Relaxed structures from a DFT study of one Ir atom on free-standing pristine monolayer 1H-WSe2, at 2% biaxial tension

They can include metastable forms and reference structures, such as a clean host or a free molecule. Learned potentials proposed many of the starting structures, and made any amorphous part.

A slab (1 Ir, 54 Se and 27 W atoms, net moment 3 μB), relaxed in r2SCAN+rVV10:
82
Lattice="15.1432 8.743 0 -15.1432 8.743 0 0 0 17" pbc="T T F"
Se 1.674 0.971 6.33
Se -3.365 3.872 6.319
Se -0.005 3.864 6.324
Se 3.363 3.878 6.306
Se 6.738 3.891 6.303
Se -11.78 6.803 6.309
Se -8.41 6.802 6.29
Se -5.044 6.803 6.293
Se -1.684 6.789 6.306
Se 1.676 6.796 6.296
Se 5.044 6.796 6.292
Se 8.42 6.806 6.316
Se -10.099 9.721 6.303
Se -6.729 9.72 6.295
Se -3.358 9.72 6.308
Se -0.009 9.716 6.306
Se 3.363 9.712 6.291
Se 6.728 9.718 6.298
Se 10.089 9.719 6.319
Se -5.034 12.642 6.323
Se -1.686 12.641 6.335
Se 1.677 12.63 6.311
Se 5.043 12.631 6.294
Se 8.41 12.628 6.299
Se 11.805 6.826 6.402
Se 13.453 9.669 6.409
Se -0.017 15.554 6.38
W -8.416 4.86 7.936
W -5.056 4.867 7.942
W 1.685 4.861 7.947
W 5.048 4.858 7.942
W -10.082 7.773 7.94
W -6.729 7.774 7.934
W -3.366 7.771 7.944
W -0.001 7.769 7.944
W 3.362 7.769 7.934
W 6.714 7.774 7.941
W -8.411 10.688 7.942
W -5.05 10.68 7.947
W 1.686 10.675 7.942
W 5.043 10.687 7.936
W 3.371 13.597 7.949
W 0.025 1.939 7.994
W -1.685 4.853 7.96
W 8.412 4.86 7.958
W -13.429 7.781 7.98
W 10.063 7.811 7.981
W -11.776 10.684 7.961
W -1.681 10.687 7.963
W 8.402 10.691 7.955
W 11.728 10.688 7.985
W -3.358 13.585 7.995
W 0.011 13.575 7.984
W -1.659 16.488 8.051
Se -6.742 3.899 9.586
Se -3.392 3.915 9.602
Se 0.016 3.91 9.605
Se 3.37 3.893 9.591
Se 6.724 3.884 9.59
Se -11.734 6.795 9.598
Se -8.404 6.801 9.58
Se -5.053 6.808 9.584
Se -1.684 6.804 9.591
Se 1.685 6.805 9.585
Se 5.037 6.8 9.583
Se 8.37 6.807 9.6
Se -13.439 9.715 9.63
Se -10.083 9.713 9.589
Se -6.734 9.709 9.584
Se -3.369 9.707 9.593
Se 0.006 9.706 9.591
Se 3.368 9.706 9.58
Se 6.712 9.717 9.586
Se 10.058 9.734 9.632
Se -5.066 12.601 9.605
Se -1.675 12.616 9.629
Se 1.71 12.595 9.6
Se 5.054 12.625 9.583
Se -1.709 1.169 9.749
Se 11.582 6.727 9.744
Se 0.185 15.445 9.712
Ir -1.677 16.5 10.71

A slab (1 Ir, 54 Se and 27 W atoms, net moment 1 μB), relaxed in r2SCAN+rVV10:
82
Lattice="15.1432 8.743 0 -15.1432 8.743 0 0 0 17" pbc="T T F"
Se -1.692 0.976 5.966
Se 1.69 0.976 5.966
Se -6.734 3.887 5.982
Se -3.372 3.888 5.977
Se -0.001 3.897 5.968
Se 3.37 3.888 5.977
Se 6.731 3.887 5.982
Se -11.769 6.794 5.968
Se -8.414 6.801 5.982
Se -5.05 6.802 5.982
Se -1.685 6.8 5.982
Se 1.683 6.8 5.982
Se 5.048 6.801 5.982
Se 8.411 6.802 5.982
Se 11.767 6.795 5.968
Se -10.092 9.718 5.977
Se -6.73 9.715 5.982
Se -3.367 9.713 5.982
Se -0.001 9.712 5.982
Se 3.365 9.712 5.982
Se 6.727 9.715 5.982
Se 10.089 9.718 5.977
Se -5.048 12.628 5.982
Se -1.683 12.623 5.977
Se 1.681 12.622 5.977
Se 5.045 12.628 5.982
Se -0.001 15.533 5.966
W -3.375 1.948 7.614
W -0.001 1.948 7.599
W 3.372 1.947 7.614
W -8.416 4.858 7.624
W -5.051 4.859 7.625
W -1.684 4.853 7.621
W 1.681 4.853 7.621
W 5.049 4.859 7.624
W 8.413 4.858 7.624
W -13.457 7.769 7.599
W -10.1 7.774 7.621
W -6.732 7.773 7.626
W -3.368 7.771 7.626
W -0.001 7.77 7.624
W 3.365 7.77 7.626
W 6.729 7.773 7.625
W 10.098 7.774 7.621
W 13.455 7.769 7.599
W -8.412 10.687 7.624
W -5.047 10.686 7.626
W -1.684 10.683 7.625
W 1.682 10.683 7.625
W 5.045 10.685 7.626
W 8.409 10.686 7.624
W -3.363 13.603 7.621
W -0.001 13.591 7.614
W 3.36 13.602 7.621
Se -1.633 0.942 9.269
Se 1.631 0.942 9.269
Se -6.734 3.887 9.267
Se -3.367 3.884 9.265
Se -0.001 3.877 9.262
Se 3.365 3.883 9.265
Se 6.731 3.887 9.267
Se -11.786 6.804 9.262
Se -8.418 6.802 9.266
Se -5.05 6.801 9.269
Se -1.684 6.795 9.266
Se 1.681 6.795 9.266
Se 5.048 6.8 9.269
Se 8.416 6.802 9.266
Se 11.784 6.804 9.262
Se -10.098 9.716 9.265
Se -6.731 9.715 9.269
Se -3.366 9.714 9.269
Se -0.001 9.712 9.268
Se 3.364 9.713 9.269
Se 6.728 9.715 9.269
Se 10.096 9.716 9.265
Se -5.045 12.631 9.266
Se -1.681 12.629 9.265
Se 1.679 12.629 9.265
Se 5.042 12.631 9.266
Se -0.001 15.601 9.269
Ir 0 0 11.034

A slab (1 Ir, 54 Se and 27 W atoms, net moment 3 μB), relaxed in r2SCAN+rVV10:
82
Lattice="15.1432 8.743 0 -15.1432 8.743 0 0 0 17" pbc="T T F"
Se -3.372 3.865 5.977
Se -0.009 3.866 5.966
Se 3.373 3.866 5.966
Se -8.415 6.775 5.983
Se -5.051 6.777 5.982
Se -1.69 6.778 5.976
Se 1.682 6.788 5.967
Se 5.052 6.778 5.977
Se 8.414 6.777 5.982
Se -13.462 9.68 5.967
Se -10.087 9.684 5.969
Se -6.731 9.692 5.982
Se -3.367 9.692 5.982
Se -0.003 9.691 5.982
Se 3.365 9.691 5.982
Se 6.73 9.692 5.982
Se 10.094 9.692 5.982
Se 13.45 9.684 5.969
Se -8.409 12.608 5.977
Se -5.047 12.605 5.982
Se -1.684 12.604 5.983
Se 1.682 12.603 5.983
Se 5.047 12.603 5.983
Se 8.41 12.605 5.982
Se -3.365 15.518 5.983
Se 0 15.513 5.979
Se 3.363 15.513 5.979
W -0.006 1.916 7.6
W -5.052 4.834 7.624
W -1.692 4.838 7.613
W 1.682 4.839 7.599
W 5.055 4.838 7.613
W -10.1 7.75 7.622
W -6.733 7.748 7.624
W -3.368 7.75 7.624
W -0.001 7.744 7.621
W 3.364 7.743 7.621
W 6.731 7.75 7.624
W 10.096 7.748 7.624
W -11.775 10.659 7.6
W -8.418 10.664 7.621
W -5.049 10.663 7.625
W -1.685 10.661 7.626
W 1.681 10.66 7.625
W 5.048 10.661 7.626
W 8.412 10.663 7.625
W 11.78 10.664 7.621
W -6.729 13.577 7.624
W -3.365 13.576 7.626
W -0.002 13.574 7.626
W 3.365 13.574 7.626
W 6.728 13.576 7.626
W -1.68 16.493 7.622
W 1.681 16.481 7.616
Se 1.682 1.006 9.271
Se 0.049 3.834 9.269
Se 3.314 3.834 9.269
Se -3.365 3.864 9.265
Se -8.418 6.778 9.266
Se -5.051 6.777 9.267
Se -1.685 6.774 9.264
Se 1.681 6.768 9.262
Se 5.047 6.774 9.264
Se 8.414 6.777 9.267
Se -10.103 9.695 9.263
Se -6.735 9.693 9.266
Se -3.367 9.691 9.269
Se -0.001 9.686 9.266
Se 3.364 9.686 9.266
Se 6.73 9.691 9.269
Se 10.098 9.693 9.266
Se 13.466 9.695 9.263
Se -8.415 12.607 9.265
Se -5.048 12.605 9.269
Se -1.684 12.604 9.27
Se 1.681 12.602 9.268
Se 5.047 12.604 9.27
Se 8.411 12.605 9.269
Se -3.363 15.521 9.266
Se 0.001 15.52 9.267
Se 3.362 15.52 9.267
Ir 1.681 2.903 11.034

A slab (1 Ir, 54 Se and 27 W atoms, net moment 3 μB), relaxed in r2SCAN+rVV10:
82
Lattice="15.1432 8.743 0 -15.1432 8.743 0 0 0 17" pbc="T T F"
Se -0.001 4.084 6.557
Se -6.729 3.886 6.706
Se -3.378 3.852 6.746
Se 3.376 3.852 6.747
Se 6.727 3.886 6.706
Se -8.41 6.795 6.721
Se -5.04 6.801 6.692
Se -1.698 6.847 6.692
Se 1.695 6.847 6.692
Se 5.038 6.8 6.692
Se 8.408 6.795 6.721
Se -6.715 9.709 6.689
Se -3.352 9.744 6.697
Se 3.35 9.744 6.697
Se 6.713 9.709 6.689
Se -0.001 9.759 6.713
Se -5.042 12.637 6.727
Se 5.04 12.637 6.727
Se -11.778 6.801 6.804
Se 11.776 6.801 6.804
Se -10.083 9.695 6.771
Se 10.08 9.695 6.771
Se -1.663 12.679 6.781
Se 1.661 12.679 6.781
Se -13.411 9.693 6.936
Se 13.409 9.693 6.936
Se -0.001 15.641 7.028
W -0.001 2.233 8.289
W -1.685 4.907 8.334
W 1.682 4.907 8.334
W -6.709 7.769 8.342
W -3.373 7.8 8.336
W -0.001 7.806 8.335
W 3.371 7.8 8.337
W 6.707 7.769 8.342
W -5.044 10.676 8.344
W 5.041 10.676 8.344
W -8.396 4.849 8.358
W 8.394 4.849 8.359
W -5.05 4.872 8.353
W 5.047 4.871 8.353
W -10.05 7.73 8.418
W 10.048 7.73 8.417
W -8.363 10.685 8.353
W -1.688 10.698 8.373
W 1.686 10.697 8.373
W 8.361 10.685 8.353
W -3.396 13.584 8.417
W 3.394 13.583 8.417
W -11.676 10.694 8.472
W 11.674 10.694 8.471
W -0.001 13.579 8.482
W -13.262 7.695 8.65
W 13.26 7.695 8.649
Ir -0.001 0.609 9.848
Se -6.726 3.887 9.998
Se -3.375 3.949 10.017
Se 3.372 3.949 10.017
Se 6.724 3.887 9.998
Se -0.001 4.038 10
Se -8.338 6.774 10.017
Se -5.035 6.814 9.989
Se -1.691 6.846 9.976
Se 1.689 6.846 9.976
Se 5.032 6.814 9.989
Se 8.336 6.774 10.017
Se -9.935 9.698 10.044
Se -6.695 9.701 9.993
Se -3.372 9.715 9.998
Se -0.001 9.717 10.003
Se 3.37 9.715 9.998
Se 6.693 9.701 9.993
Se 9.933 9.698 10.043
Se -5.096 12.583 10.012
Se 5.094 12.583 10.012
Se -1.715 12.586 10.068
Se 1.713 12.585 10.068
Se -3.558 15.403 10.165
Se -0.001 15.43 10.228
Se 3.556 15.402 10.166
Se -12.864 9.54 10.443
Se 12.862 9.54 10.442

A slab (1 Ir, 54 Se and 27 W atoms, net moment 3 μB), relaxed in r2SCAN+rVV10:
82
Lattice="15.1432 8.743 0 -15.1432 8.743 0 0 0 17" pbc="T T F"
Se -0.016 4.165 6.825
Se 1.694 6.919 6.846
Se -1.679 7.085 6.754
Se -10.031 9.643 6.848
Se 9.964 9.597 6.774
Se 13.3 9.565 6.819
Se -6.717 9.685 6.848
Se 3.395 9.734 6.844
Se 0.034 9.823 6.849
Se -5.092 12.601 6.845
Se 5.135 12.576 6.847
Se -3.448 15.44 6.82
Se 3.53 15.414 6.799
Se -6.655 3.85 6.857
Se -3.233 3.862 6.927
Se 3.329 3.86 6.875
Se -8.328 6.748 6.857
Se 8.364 6.734 6.855
Se -4.999 6.79 6.855
Se 5.029 6.777 6.856
Se -13.299 9.557 6.877
Se 6.721 9.671 6.853
Se -3.381 9.787 6.852
Se -8.448 12.586 6.857
Se -1.685 12.642 6.855
Se 1.742 12.635 6.854
Se 0.042 15.478 6.889
Ir 0.061 0.788 8.5
W -1.282 2.807 8.5
W 5.019 4.832 8.5
W -4.988 4.851 8.5
W 1.713 5.008 8.5
W -1.612 5.354 8.5
W -10.019 7.686 8.5
W 6.709 7.731 8.5
W 10.044 7.702 8.499
W -6.673 7.75 8.5
W 3.379 7.817 8.5
W -3.355 7.861 8.5
W -0.002 7.913 8.5
W 11.506 10.479 8.5
W -11.671 10.636 8.5
W -8.393 10.636 8.5
W 8.409 10.63 8.5
W -5.072 10.692 8.5
W -1.679 10.732 8.5
W 1.736 10.722 8.5
W 5.076 10.66 8.5
W -6.768 13.548 8.5
W 3.474 13.548 8.5
W 6.808 13.546 8.5
W -3.416 13.558 8.5
W 0.03 13.56 8.5
W -1.825 16.347 8.5
W 1.941 16.308 8.5
Se -6.655 3.85 10.142
Se -3.234 3.861 10.073
Se 3.329 3.86 10.125
Se -8.328 6.748 10.142
Se 8.364 6.734 10.144
Se -4.999 6.79 10.145
Se 5.029 6.777 10.144
Se -13.299 9.558 10.123
Se 6.722 9.671 10.147
Se -3.381 9.787 10.148
Se -8.448 12.586 10.142
Se -1.685 12.642 10.145
Se 1.742 12.635 10.146
Se 0.042 15.478 10.11
Se -0.016 4.165 10.175
Se 1.694 6.919 10.154
Se -1.679 7.086 10.246
Se -10.031 9.643 10.152
Se 9.964 9.597 10.226
Se 13.299 9.565 10.181
Se -6.717 9.685 10.151
Se 3.395 9.734 10.156
Se 0.034 9.823 10.151
Se -5.092 12.601 10.155
Se 5.135 12.576 10.153
Se -3.448 15.441 10.18
Se 3.53 15.414 10.201

A slab (1 Ir, 54 Se and 27 W atoms, net moment 3 μB), relaxed in r2SCAN+rVV10:
82
Lattice="15.1432 8.743 0 -15.1432 8.743 0 0 0 17" pbc="T T F"
Se -1.655 1.288 6.465
Se -3.36 4.158 6.504
Se 8.182 6.657 6.504
Se -3.605 15.356 6.468
Se -6.708 3.892 6.633
Se 6.733 9.688 6.632
Se 10.136 9.683 6.554
Se -5.152 12.523 6.612
Se 3.337 3.824 6.705
Se 0.04 3.979 6.652
Se -8.398 6.773 6.694
Se 1.685 6.831 6.682
Se 4.981 6.756 6.66
Se -5.043 6.879 6.658
Se -1.643 6.909 6.667
Se -10.126 9.654 6.716
Se -6.765 9.685 6.677
Se 3.389 9.71 6.702
Se -3.328 9.772 6.7
Se 0.032 9.775 6.719
Se -8.498 12.538 6.661
Se 5.078 12.608 6.717
Se -13.465 9.602 6.807
Se 1.731 12.635 6.822
Se -1.577 12.721 6.827
Se 3.384 15.503 6.829
Se 0.062 15.52 6.986
W 12.145 8.538 7.999
W -3.294 2.333 8.153
W 9.804 7.499 8.153
W 8.457 10.656 8.223
W 0.038 2.056 8.299
W -8.35 4.824 8.329
W 5.015 4.819 8.318
W -5.021 4.914 8.271
W 1.685 4.891 8.328
W -1.674 4.952 8.28
W 6.695 7.717 8.272
W -6.724 7.767 8.325
W -3.349 7.819 8.316
W 0.03 7.821 8.34
W 3.368 7.757 8.329
W -8.445 10.634 8.336
W 5.107 10.645 8.33
W -5.09 10.663 8.319
W -6.817 13.533 8.274
W -3.519 13.463 8.278
W -10.022 7.739 8.385
W -11.773 10.64 8.385
W 1.74 10.648 8.388
W -1.647 10.712 8.38
W 3.467 13.538 8.437
W 0.172 13.613 8.585
W 1.774 16.416 8.588
Ir -1.065 16.238 8.965
Se 10.267 9.604 9.695
Se -3.4 15.435 9.843
Se -1.641 1.093 9.894
Se 6.832 9.667 9.916
Se 8.502 12.561 9.914
Se 1.666 1.026 10.048
Se 3.351 3.882 9.982
Se -3.344 4.03 9.969
Se -0.006 3.967 9.955
Se -8.328 6.748 9.997
Se 8.303 6.7 9.964
Se -5.027 6.825 9.95
Se 1.692 6.817 9.984
Se 5.04 6.769 9.953
Se -1.666 6.858 9.958
Se -10.08 9.686 10.023
Se -6.744 9.689 9.978
Se -3.374 9.735 9.975
Se 0.021 9.722 10.021
Se 3.446 9.664 9.995
Se -8.459 12.583 9.958
Se -5.152 12.574 9.97
Se 5.179 12.551 10.015
Se -1.733 12.651 10.019
Se -11.567 6.731 10.096
Se 1.85 12.488 10.106
Se 0.515 15.271 10.535

A slab (1 Ir, 54 Se and 27 W atoms, net moment 3 μB), relaxed in r2SCAN+rVV10:
82
Lattice="15.1432 8.743 0 -15.1432 8.743 0 0 0 17" pbc="T T F"
Se -1.698 1.25 6.825
Se 0.011 4.004 6.847
Se -3.362 4.171 6.754
Se 8.281 6.683 6.774
Se -8.399 6.771 6.848
Se 1.712 6.82 6.844
Se -1.649 6.908 6.849
Se -6.775 9.687 6.845
Se 3.452 9.662 6.847
Se -5.132 12.526 6.82
Se 1.848 12.499 6.799
Se -3.528 15.393 6.819
Se 3.429 15.471 6.848
Se -6.681 3.876 6.855
Se 3.346 3.863 6.856
Se 5.038 6.756 6.853
Se -5.063 6.873 6.851
Se -13.498 9.689 6.875
Se -10.131 9.672 6.858
Se -3.367 9.728 6.855
Se 0.059 9.721 6.854
Se 6.806 9.678 6.858
Se 10.227 9.69 6.927
Se -8.463 12.562 6.855
Se -1.64 12.564 6.89
Se 5.133 12.576 6.858
Se 0.161 15.386 6.878
W 0.03 2.092 8.5
W -3.294 2.438 8.5
W -8.355 4.836 8.5
W 5.025 4.817 8.5
W -5.038 4.947 8.5
W 1.696 4.903 8.5
W -1.685 4.998 8.5
W 9.824 7.565 8.5
W -13.353 7.722 8.5
W -10.076 7.721 8.5
W 3.393 7.745 8.5
W 6.726 7.716 8.5
W -6.754 7.778 8.5
W -3.362 7.818 8.5
W 0.053 7.808 8.5
W 12.18 8.635 8.5
W -8.452 10.634 8.5
W -5.099 10.644 8.5
W -1.652 10.646 8.5
W 1.792 10.634 8.5
W 5.126 10.632 8.5
W -11.808 10.661 8.5
W 8.473 10.68 8.5
W -3.509 13.432 8.5
W 0.259 13.393 8.5
W -6.783 13.53 8.5
W 3.443 13.515 8.5
Ir -1.623 15.357 8.5
Se -6.681 3.876 10.145
Se 3.346 3.863 10.144
Se 5.038 6.756 10.147
Se -5.063 6.873 10.149
Se -13.497 9.689 10.126
Se -10.132 9.672 10.142
Se -3.367 9.728 10.146
Se 0.059 9.721 10.146
Se 6.807 9.678 10.142
Se 10.227 9.69 10.073
Se -8.463 12.562 10.145
Se -1.64 12.564 10.111
Se 5.133 12.577 10.142
Se 0.161 15.386 10.122
Se -1.699 1.251 10.175
Se 0.011 4.004 10.154
Se -3.362 4.171 10.246
Se 8.281 6.683 10.226
Se -8.399 6.771 10.151
Se 1.712 6.82 10.156
Se -1.649 6.908 10.151
Se -6.775 9.687 10.155
Se 3.452 9.662 10.153
Se -5.132 12.526 10.181
Se 1.848 12.499 10.201
Se -3.528 15.393 10.181
Se 3.43 15.471 10.152

A slab (1 Ir, 54 Se and 27 W atoms, net moment 3 μB), relaxed in r2SCAN+rVV10:
82
Lattice="15.1432 8.743 0 -15.1432 8.743 0 0 0 17" pbc="T T F"
Se 0.491 15.231 6.466
Se -11.574 6.723 6.894
Se 1.846 12.478 6.904
Se 1.637 1.002 6.981
Se 3.342 3.881 7.025
Se -3.335 4.028 7.036
Se -0.006 4.001 7.031
Se 8.297 6.707 7.031
Se -8.329 6.753 7.004
Se -5.025 6.821 7.047
Se 1.696 6.823 7.022
Se 5.036 6.767 7.05
Se -1.667 6.86 7.042
Se -10.093 9.69 6.978
Se -6.741 9.695 7.016
Se -3.37 9.726 7.019
Se 0.031 9.712 6.978
Se 3.451 9.664 7.003
Se -8.456 12.583 7.042
Se -5.123 12.59 7.045
Se -1.739 12.614 6.953
Se 5.179 12.551 6.985
Se 6.832 9.669 7.085
Se 8.504 12.562 7.083
Se -3.452 15.443 7.106
Se -1.608 1.055 7.158
Se 10.276 9.619 7.305
Ir -1.136 16.116 8.035
W 0.13 13.569 8.412
W 1.757 16.357 8.415
W -10.035 7.738 8.611
W -11.784 10.64 8.619
W 1.746 10.636 8.616
W -1.642 10.703 8.615
W 3.469 13.542 8.563
W 0.041 2.142 8.723
W -8.349 4.823 8.669
W 5.013 4.817 8.684
W -5.02 4.912 8.729
W 1.68 4.903 8.681
W -1.67 4.964 8.726
W 6.693 7.717 8.729
W -6.717 7.774 8.671
W -3.349 7.817 8.683
W 0.027 7.822 8.664
W 3.371 7.766 8.675
W -8.442 10.632 8.66
W 5.107 10.646 8.671
W -5.077 10.663 8.673
W -6.81 13.543 8.719
W -3.444 13.507 8.702
W -3.277 2.329 8.848
W 9.792 7.512 8.846
W 8.459 10.661 8.777
W 12.138 8.526 9.001
Se 0.051 15.499 10.015
Se -13.488 9.575 10.173
Se 1.726 12.63 10.171
Se -1.588 12.686 10.194
Se 3.383 15.495 10.177
Se 3.333 3.822 10.3
Se -8.399 6.779 10.297
Se 1.69 6.842 10.323
Se 4.98 6.754 10.342
Se -5.044 6.877 10.34
Se -1.648 6.917 10.339
Se -10.133 9.654 10.281
Se -6.757 9.694 10.319
Se 3.395 9.713 10.306
Se -3.327 9.768 10.296
Se 0.036 9.769 10.285
Se -8.488 12.537 10.333
Se -5.11 12.545 10.348
Se 5.079 12.61 10.283
Se -6.708 3.894 10.368
Se 0.038 4.027 10.389
Se 6.734 9.69 10.367
Se 10.141 9.692 10.446
Se -1.643 1.271 10.532
Se -3.358 4.155 10.496
Se 8.179 6.657 10.496
Se -3.627 15.358 10.534

A slab (1 Ir, 54 Se and 27 W atoms, net moment 3 μB), relaxed in r2SCAN+rVV10:
82
Lattice="15.1432 8.743 0 -15.1432 8.743 0 0 0 17" pbc="T T F"
Se 11.179 6.625 6.558
Se 0.597 15.367 6.557
Se -5.242 12.488 6.834
Se -1.684 12.514 6.772
Se 1.874 12.487 6.834
Se -3.398 9.671 6.933
Se 0.031 9.671 6.933
Se 1.69 1.035 6.983
Se -1.684 1.124 7
Se -6.717 3.9 7.011
Se -3.373 3.932 7.024
Se 0.006 3.932 7.024
Se 3.35 3.9 7.011
Se 6.653 3.86 6.983
Se -11.617 6.783 6.956
Se -8.378 6.787 7.007
Se -5.054 6.801 7.002
Se -1.684 6.803 6.997
Se 1.687 6.801 7.002
Se 5.01 6.787 7.007
Se 8.249 6.783 6.957
Se -10.102 9.716 7.002
Se -6.779 9.668 6.988
Se 3.411 9.668 6.988
Se 6.735 9.716 7.002
Se 10.086 9.778 6.983
Se 5.123 12.603 6.983
Ir -1.684 15.18 7.154
W -3.567 13.522 8.35
W 0.2 13.522 8.35
W -13.359 7.78 8.528
W 9.992 7.78 8.528
W -1.684 10.664 8.519
W 3.365 1.957 8.647
W -10.046 7.771 8.648
W -3.371 7.783 8.628
W 0.004 7.783 8.628
W 6.679 7.771 8.648
W -8.432 10.677 8.642
W -5.079 10.669 8.583
W 1.711 10.669 8.583
W 5.065 10.678 8.642
W 8.411 10.7 8.647
W -6.778 13.559 8.583
W 3.411 13.559 8.582
W -3.367 1.993 8.666
W 0 1.993 8.666
W -8.391 4.855 8.658
W -5.056 4.886 8.664
W -1.684 4.892 8.666
W 1.688 4.886 8.664
W 5.024 4.855 8.658
W -6.726 7.761 8.657
W 3.359 7.761 8.657
W 13.459 8.062 8.711
Se -1.684 12.726 9.972
Se 11.726 6.778 10.064
Se 0.049 15.521 10.063
Se 8.398 6.78 10.229
Se -3.346 9.765 10.219
Se -0.021 9.765 10.219
Se -5.05 12.629 10.196
Se 1.683 12.629 10.196
Se 3.378 15.523 10.229
Se -6.723 3.886 10.308
Se -3.38 3.933 10.308
Se 0.013 3.933 10.308
Se 3.355 3.886 10.308
Se -8.397 6.794 10.311
Se -5.034 6.83 10.303
Se -1.684 6.844 10.287
Se 1.667 6.83 10.303
Se 5.03 6.794 10.311
Se -13.45 9.68 10.253
Se -10.099 9.714 10.295
Se -6.725 9.722 10.274
Se 3.358 9.723 10.274
Se 6.732 9.714 10.295
Se 10.083 9.681 10.254
Se -8.418 12.623 10.279
Se 5.05 12.623 10.279
Se -1.684 1.17 10.443

A slab (1 Ir, 54 Se and 27 W atoms, net moment 3 μB), relaxed in r2SCAN+rVV10:
82
Lattice="15.1432 8.743 0 -15.1432 8.743 0 0 0 17" pbc="T T F"
Se -1.637 1.181 6.818
Se 0.044 4.003 6.819
Se -3.333 4.053 6.773
Se 8.163 6.648 6.754
Se -11.586 6.715 6.799
Se -8.327 6.745 6.847
Se 11.523 6.669 6.825
Se 1.681 6.846 6.844
Se -6.736 9.673 6.844
Se 3.394 9.71 6.848
Se -8.493 12.538 6.849
Se -5.148 12.554 6.847
Se 1.774 12.602 6.848
Se 3.349 3.874 6.854
Se -5.018 6.824 6.853
Se 4.974 6.77 6.852
Se -1.653 6.87 6.855
Se 10.178 9.606 6.926
Se -13.386 9.704 6.889
Se -10.074 9.653 6.854
Se -3.358 9.737 6.856
Se 6.76 9.67 6.855
Se 0.016 9.761 6.858
Se 5.133 12.575 6.858
Se 8.479 12.575 6.857
Se -1.682 12.667 6.874
Se 0.215 15.476 6.876
W 0.071 2.144 8.499
W -3.326 2.275 8.499
W -8.33 4.81 8.5
W 5.006 4.824 8.5
W 8.286 4.782 8.5
W -5.005 4.882 8.5
W -1.651 4.931 8.499
W 1.69 4.916 8.499
W 9.697 7.456 8.5
W -13.155 7.644 8.5
W -9.999 7.696 8.5
W 6.654 7.711 8.5
W -6.696 7.754 8.5
W -3.344 7.805 8.5
W 0.023 7.825 8.5
W 3.345 7.782 8.5
W 12.068 8.443 8.499
W -8.421 10.615 8.5
W -5.083 10.645 8.5
W 5.092 10.64 8.5
W 8.444 10.631 8.5
W -11.732 10.673 8.5
W -1.678 10.718 8.5
W 1.733 10.688 8.5
W -3.482 13.494 8.5
W 0.094 13.526 8.499
W 3.475 13.569 8.5
Ir -0.655 17.034 8.498
Se 3.349 3.874 10.145
Se -5.017 6.823 10.147
Se 4.974 6.77 10.148
Se -1.653 6.87 10.144
Se 10.179 9.607 10.073
Se -13.387 9.704 10.11
Se -10.075 9.653 10.146
Se -3.357 9.737 10.144
Se 6.761 9.67 10.145
Se 0.016 9.76 10.142
Se 5.133 12.575 10.142
Se 8.479 12.575 10.142
Se -1.682 12.668 10.125
Se 0.214 15.476 10.122
Se -1.637 1.18 10.179
Se 0.044 4.003 10.179
Se -3.332 4.052 10.225
Se 8.164 6.648 10.246
Se -11.587 6.715 10.201
Se -8.327 6.745 10.153
Se 11.524 6.669 10.174
Se 1.681 6.846 10.155
Se -6.736 9.673 10.156
Se 3.394 9.71 10.152
Se -8.493 12.539 10.151
Se -5.147 12.554 10.154
Se 1.774 12.602 10.152

A slab (54 Se and 27 W atoms), relaxed in r2SCAN+rVV10:
81
Lattice="15.1432 8.743 0 -15.1432 8.743 0 0 0 17" pbc="T T F"
Se 0.048 4.057 6.839
Se -11.713 6.77 6.849
Se 1.707 6.894 6.841
Se -1.655 6.989 6.773
Se 9.946 9.595 6.772
Se 13.34 9.586 6.84
Se -10.04 9.671 6.849
Se -3.434 15.473 6.84
Se -3.182 3.78 6.933
Se -6.657 3.854 6.863
Se 3.361 3.855 6.873
Se 8.361 6.733 6.853
Se -8.354 6.765 6.86
Se -4.985 6.751 6.863
Se 5.036 6.781 6.856
Se -13.393 9.673 6.877
Se -6.701 9.672 6.852
Se -3.358 9.75 6.856
Se 3.382 9.745 6.85
Se 6.704 9.689 6.856
Se 0.031 9.793 6.854
Se -8.425 12.583 6.853
Se -5.067 12.598 6.85
Se -1.673 12.648 6.856
Se 5.099 12.623 6.852
Se 1.716 12.66 6.852
Se 0.024 15.56 6.873
W -1.229 2.652 8.5
W -8.352 4.823 8.5
W -4.952 4.802 8.5
W 5.048 4.83 8.5
W 1.752 4.987 8.5
W -1.571 5.216 8.5
W -13.377 7.748 8.5
W -10.041 7.739 8.5
W -6.671 7.735 8.5
W 6.706 7.74 8.5
W 10.025 7.713 8.5
W -3.331 7.809 8.5
W 3.38 7.811 8.5
W 0.015 7.862 8.5
W 11.524 10.409 8.5
W -11.718 10.624 8.5
W -8.376 10.643 8.5
W 8.397 10.636 8.5
W -5.048 10.675 8.5
W -1.669 10.721 8.5
W 1.716 10.733 8.5
W 5.057 10.69 8.5
W -6.755 13.547 8.5
W -3.392 13.567 8.5
W 0.023 13.612 8.5
W 3.42 13.588 8.5
W -1.761 16.387 8.5
Se -3.182 3.779 10.068
Se -6.657 3.854 10.137
Se 3.361 3.855 10.127
Se 8.361 6.733 10.146
Se -8.354 6.765 10.14
Se -4.985 6.751 10.137
Se 5.036 6.781 10.144
Se -13.393 9.673 10.123
Se -6.701 9.672 10.148
Se -3.358 9.75 10.144
Se 6.704 9.689 10.144
Se 0.031 9.793 10.147
Se -8.425 12.583 10.147
Se -5.067 12.598 10.15
Se -1.673 12.648 10.144
Se 5.099 12.623 10.148
Se 1.716 12.661 10.148
Se 0.024 15.56 10.127
Se 0.049 4.057 10.161
Se -11.713 6.77 10.151
Se 1.707 6.894 10.159
Se -1.656 6.99 10.228
Se 9.946 9.595 10.227
Se 13.339 9.586 10.16
Se -10.04 9.671 10.151
Se 3.382 9.745 10.15
Se -3.435 15.474 10.16
